Relaxed structures: MgS0.125Te0.875/MgTe on MgS0.125Te0.875(001)

Each layer is strained to the substrate's lattice, and an alloy is one quasirandom cell.

Bulk MgS0.125Te0.875, strained in its (001) plane (16 Mg, 2 S and 14 Te atoms), relaxed in r2SCAN+rVV10:
32
Lattice="8.9817 0 0 0 8.9817 0 0 0 12.6666" pbc="T T T"
Mg 0.026 4.471 0.828
Mg 4.467 4.51 0.83
Mg 0.198 0.023 1
Mg 4.295 0.001 0.962
S 2.276 0.04 2.441
Te 6.713 0.038 2.385
Te 6.724 4.459 2.434
Te 2.261 4.455 2.484
Mg 2.27 6.931 3.813
Mg 2.415 2.053 3.971
Mg 6.739 6.762 3.972
Mg 6.546 2.222 4.091
Te 0.022 2.215 5.453
S 4.455 2.208 5.463
Te 0.056 6.767 5.504
Te 4.456 6.766 5.515
Mg 4.514 0.192 6.935
Mg 4.462 4.295 6.88
Mg 0.001 0.025 7.137
Mg 0.003 4.465 7.082
Te 2.313 0.017 8.641
Te 2.293 4.434 8.634
Te 6.672 4.481 8.646
Te 6.689 0.032 8.669
Mg 2.271 6.714 10.219
Mg 2.247 2.22 10.303
Mg 6.711 2.247 10.329
Mg 6.717 6.762 10.31
Te 0.013 2.196 11.929
Te 0.042 6.781 11.924
Te 4.454 6.783 11.928
Te 4.459 2.216 11.953

Bulk MgTe, strained in its (001) plane (MgTe), relaxed in r2SCAN+rVV10:
{"group": "I-4m2", "cell": {"a": 4.491, "c": 6.572}, "sites": [["Mg", "2d", 0, 0.5, 0.75], ["Te", "2b", 0, 0, 0.5]]}

A superlattice of the two layers (48 Mg, 4 S and 44 Te atoms), relaxed in r2SCAN:
96
Lattice="8.9817 0 0 0 8.9817 0 0 0 38.7172" pbc="T T T"
Mg 4.479 4.487 0.744
Mg 0.018 4.456 0.823
Mg 4.3 0.012 0.922
Mg 0.204 0.056 1.003
S 2.292 0.049 2.423
Te 6.704 0.053 2.372
Te 2.286 4.449 2.433
Te 6.704 4.438 2.402
Mg 2.274 6.921 3.779
Mg 2.433 2.071 3.95
Mg 6.722 6.75 3.927
Mg 6.545 2.226 4.1
Te 0.035 2.221 5.443
S 4.453 2.211 5.478
Te 0.047 6.761 5.458
Te 4.452 6.761 5.504
Mg 4.463 4.298 6.907
Mg 4.489 0.183 6.953
Mg 0.002 0.01 7.105
Mg 0.014 4.481 7.064
Te 2.288 0.022 8.663
Te 6.695 0.02 8.662
Te 2.285 4.47 8.653
Te 6.691 4.467 8.651
Mg 2.243 2.249 10.311
Mg 6.738 2.23 10.341
Mg 2.261 6.735 10.281
Mg 6.724 6.75 10.312
Te 0.022 2.207 11.969
Te 4.469 2.204 11.96
Te 0.025 6.784 11.974
Te 4.471 6.778 11.96
Mg 4.483 4.491 13.518
Mg 0.012 4.477 13.558
Mg 0.195 0.031 13.717
Mg 4.309 0.002 13.669
S 2.283 0.039 15.145
Te 6.713 0.04 15.119
Te 6.713 4.443 15.165
Te 2.272 4.456 15.18
Mg 2.266 6.928 16.522
Mg 2.424 2.061 16.674
Mg 6.724 6.751 16.695
Mg 6.55 2.217 16.845
Te 0.042 2.205 18.188
S 4.442 2.201 18.202
Te 0.054 6.769 18.22
Te 4.439 6.769 18.251
Mg 4.437 4.288 19.623
Mg 4.478 0.191 19.702
Mg 0.036 4.472 19.798
Mg 0.005 0.012 19.878
Te 6.68 4.454 21.328
Te 2.294 0.03 21.441
Te 6.682 0.03 21.417
Te 2.292 4.453 21.411
Mg 2.282 6.726 23.035
Mg 6.692 6.708 22.998
Mg 2.248 2.25 23.107
Mg 6.728 2.268 23.066
Te 8.969 6.729 24.642
Te 8.968 2.25 24.723
Te 4.499 2.251 24.742
Te 4.498 6.729 24.719
Mg 8.979 4.513 26.348
Mg 8.977 8.958 26.34
Mg 4.491 4.496 26.382
Mg 4.492 8.976 26.373
Te 2.235 4.496 28.017
Te 6.744 4.496 28.017
Te 2.235 8.977 28.015
Te 6.744 8.977 28.015
Mg 2.243 2.249 29.671
Mg 6.738 2.247 29.664
Mg 2.245 6.734 29.677
Mg 6.737 6.736 29.67
Te 4.496 2.256 31.327
Te 8.976 2.257 31.324
Te 4.496 6.729 31.326
Te 8.976 6.729 31.324
Mg 8.977 0.001 32.958
Mg 4.516 4.497 33.002
Mg 8.959 4.494 32.992
Mg 4.497 8.98 32.968
Te 2.24 4.505 34.617
Te 2.24 8.974 34.599
Te 6.744 8.974 34.621
Te 6.744 4.504 34.7
Mg 2.24 2.244 36.233
Mg 6.746 2.208 36.305
Mg 2.221 6.745 36.274
Mg 6.764 6.781 36.343
Te 0.037 2.199 37.928
Te 4.459 2.197 37.899
Te 4.46 6.791 37.923
Te 0.037 6.793 38.013
